Ba2SnP2 (Immm)

This crystal was built from Ba2SnBi2 (Immm; itself a constructed crystal) by replacing Bi by P.

The geometry is from r2SCAN (VASP, 520 eV cutoff) under symmetry constraints. Single-point runs followed with the hybrid HSE06 (VASP) and RPA@r2SCAN (VASP). Values from PBEsol (GPAW) follow a separate relaxation.

Computing times, on virtual CPUs of a shared Intel Xeon server
Method | k-points | One run
r2SCAN (VASP) | 9×9×9 | not given
r2SCAN (GPAW) | 9×9×9 | 8 min on 8 CPUs
PBEsol (GPAW) | 9×9×9 | 2.3 min on 4 CPUs
OFR2 (VASP) | 9×9×9 | not given
HSE06 (VASP) | 8×8×8 | not given
RPA@r2SCAN (VASP) | n/a | not given
One run is the wall time to compute the 5-atom cell from scratch, at fixed geometry with those k-points, plus any analysis of its bands, orbitals and charges, which differs between methods. HSE06 (VASP) takes its exact exchange from every second k-point along each axis. The RPA's time for a cell covers about twenty starts of its program, on the primitive cell and several k-meshes, which count as one run.

A machine-learned potential finds that this structure, once disturbed, distorts and gains at least 18 meV per atom. The formation energy's elemental references include orthorhombic P. The RPA's numerical error is about 5 meV per atom in a crystal with a clear gap and 15 in one without, or at times three times that, so it doesn't resolve smaller differences. HSE06 tends to make a metal's bands too wide and its moments too large, so a GGA is often nearer to measurement. The density of states is a broadened average over interpolated bands, and can be 20% or more from the value at the Fermi level itself.

Orthorhombic, Immm (No. 71), with a = 4.687 Å, b = 6.243 Å, c = 9.825 Å
Sn 2b (1/2, 0, 0)
Ba 4i (0, 0, 0.288)
P 4g (0, 0.319, 0)

Property | r2SCAN | HSE06 | PBEsol | RPA@r2SCAN
Formation energy (eV/atom) | −0.912 | n/a | −0.836 | −0.893
Volume per atom (Å³) | 28.75 | n/a | 27.53 | n/a
Density of states at E_F (states/eV per atom) | 0.20 | 0.13 | 0.23 | n/a

It has no band gap in r2SCAN, and the states at the Fermi level are mainly Sn p and P p. It has none in HSE06 either.

At 0 K, the machine-learned potential MACE-MPA-0 finds a vibration that is very soft or unstable.